Relaxed structures: Pmmn CuTe(001) on Pa-3 PdAs2(110)

12 cells of CuTe(001) on 3 of PdAs2(110), with [120] along [1-10]; the film is strained by +4.5% and −4.0% in the plane and −0.2% along its normal. The learned potential PET-MAD placed the film on the substrate, for up to three pairs of terminations. DFT then relaxed up to 6 Å on each side of the interface, with the rest of the substrate held and the rest of the film rigid, and the same atoms of each slab alone.

The interface (72 As, 48 Cu, 36 Pd and 48 Te atoms), relaxed in r2SCAN+rVV10:
204
Lattice="0 8.4995 0 -18.0301 0 0 0 0 38.4" pbc="T T F"
As -12.772 7.328 6.64
As -6.762 7.328 6.64
As -0.751 7.328 6.64
As -17.305 3.03 7.385
As -11.295 3.03 7.385
As -5.285 3.03 7.385
As -12.839 1.123 7.654
As -6.829 1.123 7.654
As -0.819 1.123 7.654
Pd -15.104 2.118 7.676
Pd -9.095 2.118 7.676
Pd -3.084 2.118 7.676
Pd -14.914 6.635 7.655
Pd -8.903 6.635 7.655
Pd -2.893 6.635 7.655
As -17.29 6.436 8.387
As -11.28 6.436 8.387
As -5.27 6.436 8.387
As -14.313 4.354 8.452
As -8.303 4.354 8.452
As -2.293 4.354 8.452
Pd -12.023 4.247 9.526
Pd -6.013 4.247 9.526
Pd -0.003 4.247 9.526
As -15.776 0.973 9.674
As -9.765 0.973 9.674
As -3.756 0.973 9.674
Pd -18.026 0.003 9.766
Pd -12.016 0.003 9.766
Pd -6.006 0.003 9.766
As -14.309 7.569 9.778
As -8.299 7.569 9.778
As -2.288 7.569 9.778
As -15.685 4.263 10.5
As -9.675 4.263 10.5
As -3.665 4.263 10.5
As -12.712 2.176 10.783
As -6.702 2.176 10.783
As -0.692 2.176 10.783
As -12.718 5.335 11.734
As -6.708 5.335 11.734
As -0.698 5.335 11.734
Pd -15.022 2.15 11.76
Pd -9.011 2.15 11.76
Pd -3.002 2.15 11.76
Pd -15.03 6.343 11.792
Pd -9.02 6.343 11.792
Pd -3.01 6.343 11.792
As -17.334 7.303 11.806
As -11.324 7.303 11.806
As -5.314 7.303 11.806
As -17.331 2.125 12.771
As -11.321 2.125 12.771
As -5.311 2.125 12.771
As -14.326 0 12.919
As -8.316 0 12.919
As -2.306 0 12.919
As -14.335 3.289 13.85
As -8.317 3.287 13.848
As -2.324 3.289 13.856
Pd -12.029 4.263 13.9
Pd -6.023 4.263 13.888
Pd -0.025 4.256 13.886
As -15.751 5.238 13.916
As -9.718 5.254 13.931
As -3.719 5.251 13.928
Pd -12.025 8.471 13.911
Pd -6.009 8.465 13.923
Pd -0.01 8.456 13.923
As -15.753 8.443 14.874
As -9.736 8.466 14.867
As -3.722 8.452 14.878
As -12.697 6.362 15.124
As -0.688 6.348 15.156
As -6.675 6.37 15.154
Pd -15.046 2.117 15.913
Pd -9.017 2.108 15.888
Pd -3.035 2.121 15.916
As -17.367 3.036 15.925
As -5.334 3.061 15.94
As -0.771 1.111 16.036
As -12.765 1.17 16.003
As -11.327 3.105 15.982
As -6.74 1.105 16.054
Pd -15.041 6.356 16.084
Pd -9.034 6.399 16.105
Pd -3.027 6.381 16.114
As -8.278 4.213 17.12
As -14.243 4.213 17.186
As -2.287 4.214 17.243
As -17.317 6.247 17.191
As -11.292 6.338 17.154
As -5.297 6.295 17.208
As -15.786 0.808 17.874
Pd -12.061 0.033 18.007
As -3.801 0.986 17.962
As -9.831 1.089 17.967
Pd -17.989 3.982 18.085
Pd -6.006 4.021 18.069
Pd -11.953 4.149 18.134
Pd -0.041 8.487 18.057
Pd -6.047 0.042 18.175
As -14.231 7.472 18.205
As -2.288 7.598 18.24
As -8.3 7.686 18.217
As -15.771 3.193 18.766
As -3.815 3.306 18.945
As -9.73 3.409 18.938
Te -7.529 3.627 20.67
Te -9.634 6.965 20.676
Te -12.553 5.54 20.809
Te -11.385 1.909 20.935
Te -6.083 0.063 20.974
Te -17.065 8.027 21.026
Te -14.259 0.7 21.106
Te -0.371 3.286 21.146
Te -15.363 4.604 21.154
Te -4.596 5.219 21.21
Te -3.068 1.542 21.373
Te -1.816 6.694 21.414
Cu -8.715 5.228 22.337
Cu -10.35 0.185 22.5
Cu -7.144 1.855 22.485
Cu -11.901 3.737 22.623
Cu -7.995 7.755 22.562
Cu -17.357 1.423 22.741
Cu -9.544 2.723 22.654
Cu -13.371 7.352 22.654
Cu -14.68 2.684 22.76
Cu -15.943 6.481 22.857
Cu -5.596 6.917 22.896
Cu -3.998 3.385 23.035
Cu -6.322 4.392 22.972
Cu -11.224 6.128 22.992
Cu -1.034 4.913 23.076
Cu -4.822 0.919 23.174
Cu -12.633 1.277 23.228
Cu -2.501 8.367 23.248
Cu -16.817 3.861 23.281
Cu -1.663 2.432 23.386
Cu -13.868 5.035 23.429
Cu -0.157 7.462 23.38
Cu -3.36 5.868 23.452
Cu -15.133 0.329 23.573
Te -8.693 0.997 24.399
Te -10.041 4.448 24.507
Te -7.458 6.084 24.531
Te -5.905 2.584 24.727
Te -11.577 7.974 24.704
Te -13.115 3.13 24.932
Te -17.428 5.67 25.023
Te -4.269 7.677 24.998
Te -0.856 0.724 25.091
Te -16.206 2.067 25.051
Te -2.526 4.145 25.09
Te -14.632 6.819 25.099
Te -6.345 0.191 28.219
Te -13.857 0.899 28.219
Te -3.34 1.607 28.219
Te -10.852 2.315 28.219
Te -0.335 3.024 28.219
Te -7.847 3.732 28.219
Te -15.36 4.44 28.219
Te -4.842 5.149 28.219
Te -12.355 5.857 28.219
Te -1.837 6.565 28.219
Te -9.35 7.274 28.219
Te -16.863 7.982 28.219
Cu -10.105 0.543 29.937
Cu -17.617 1.252 29.937
Cu -7.1 1.96 29.937
Cu -14.612 2.668 29.937
Cu -4.095 3.377 29.937
Cu -11.607 4.085 29.937
Cu -1.09 4.793 29.937
Cu -8.602 5.501 29.937
Cu -16.115 6.21 29.937
Cu -5.597 6.918 29.937
Cu -13.11 7.626 29.937
Cu -2.592 8.335 29.937
Cu -15.363 0.184 30.313
Cu -4.845 0.893 30.313
Cu -12.357 1.601 30.313
Cu -1.84 2.309 30.313
Cu -9.352 3.018 30.313
Cu -16.865 3.726 30.313
Cu -6.348 4.434 30.313
Cu -13.86 5.143 30.313
Cu -3.342 5.851 30.313
Cu -10.855 6.559 30.313
Cu -0.337 7.267 30.313
Cu -7.85 7.976 30.313
Te -1.086 0.541 32.042
Te -8.599 1.249 32.042
Te -16.111 1.957 32.042
Te -5.594 2.666 32.042
Te -13.106 3.374 32.042
Te -2.589 4.082 32.042
Te -10.101 4.79 32.042
Te -17.614 5.499 32.042
Te -7.096 6.207 32.042
Te -14.609 6.915 32.042
Te -4.091 7.623 32.042
Te -11.604 8.332 32.042

The strained slab of Pmmn CuTe(001) alone (48 Cu and 48 Te atoms), relaxed in r2SCAN+rVV10:
96
Lattice="0 8.4995 0 -18.0301 0 0 0 0 24" pbc="T T F"
Te -6.389 0.167 6.557
Te -13.899 0.88 6.561
Te -3.382 1.587 6.56
Te -10.89 2.306 6.557
Te -0.379 3.004 6.558
Te -7.892 3.71 6.555
Te -15.402 4.42 6.56
Te -4.888 5.124 6.559
Te -12.394 5.845 6.561
Te -1.877 6.548 6.559
Te -9.391 7.258 6.554
Te -16.906 7.961 6.559
Cu -10.142 0.53 8.276
Cu -17.652 1.237 8.282
Cu -7.136 1.942 8.279
Cu -14.652 2.65 8.285
Cu -4.138 3.354 8.286
Cu -11.639 4.075 8.284
Cu -1.127 4.776 8.28
Cu -8.639 5.485 8.276
Cu -16.153 6.192 8.284
Cu -5.639 6.896 8.282
Cu -13.145 7.612 8.289
Cu -2.633 8.315 8.285
Cu -15.402 0.17 8.656
Cu -4.888 0.875 8.655
Cu -12.395 1.593 8.653
Cu -1.883 2.294 8.655
Cu -9.389 3.007 8.658
Cu -16.904 3.713 8.655
Cu -6.39 4.418 8.657
Cu -13.898 5.131 8.653
Cu -3.385 5.834 8.652
Cu -10.888 6.553 8.657
Cu -0.376 7.255 8.656
Cu -7.891 7.962 8.656
Te -1.127 0.527 10.37
Te -8.642 1.233 10.371
Te -16.156 1.941 10.372
Te -5.641 2.645 10.372
Te -13.146 3.362 10.369
Te -2.627 4.069 10.369
Te -10.138 4.781 10.372
Te -17.659 5.482 10.371
Te -7.142 6.189 10.371
Te -14.652 6.899 10.371
Te -4.135 7.604 10.37
Te -11.637 8.326 10.371
Te -6.388 0.178 13.569
Te -13.901 0.887 13.569
Te -3.383 1.595 13.569
Te -10.896 2.303 13.569
Te -0.378 3.011 13.569
Te -7.891 3.72 13.569
Te -15.403 4.428 13.569
Te -4.886 5.136 13.569
Te -12.398 5.845 13.569
Te -1.881 6.553 13.569
Te -9.393 7.261 13.569
Te -16.906 7.97 13.569
Cu -10.148 0.531 15.288
Cu -17.661 1.239 15.288
Cu -7.143 1.948 15.288
Cu -14.656 2.656 15.288
Cu -4.138 3.364 15.288
Cu -11.651 4.073 15.288
Cu -1.133 4.781 15.288
Cu -8.646 5.489 15.288
Cu -16.158 6.197 15.288
Cu -5.641 6.906 15.288
Cu -13.153 7.614 15.288
Cu -2.636 8.322 15.288
Cu -15.406 0.172 15.663
Cu -4.888 0.88 15.663
Cu -12.401 1.589 15.663
Cu -1.883 2.297 15.663
Cu -9.396 3.005 15.663
Cu -16.909 3.714 15.663
Cu -6.391 4.422 15.663
Cu -13.903 5.13 15.663
Cu -3.386 5.839 15.663
Cu -10.898 6.547 15.663
Cu -0.381 7.255 15.663
Cu -7.893 7.963 15.663
Te -1.13 0.528 17.392
Te -8.642 1.237 17.392
Te -16.155 1.945 17.392
Te -5.637 2.653 17.392
Te -13.15 3.362 17.392
Te -2.632 4.07 17.392
Te -10.145 4.778 17.392
Te -17.657 5.486 17.392
Te -7.14 6.195 17.392
Te -14.652 6.903 17.392
Te -4.135 7.611 17.392
Te -11.647 8.32 17.392
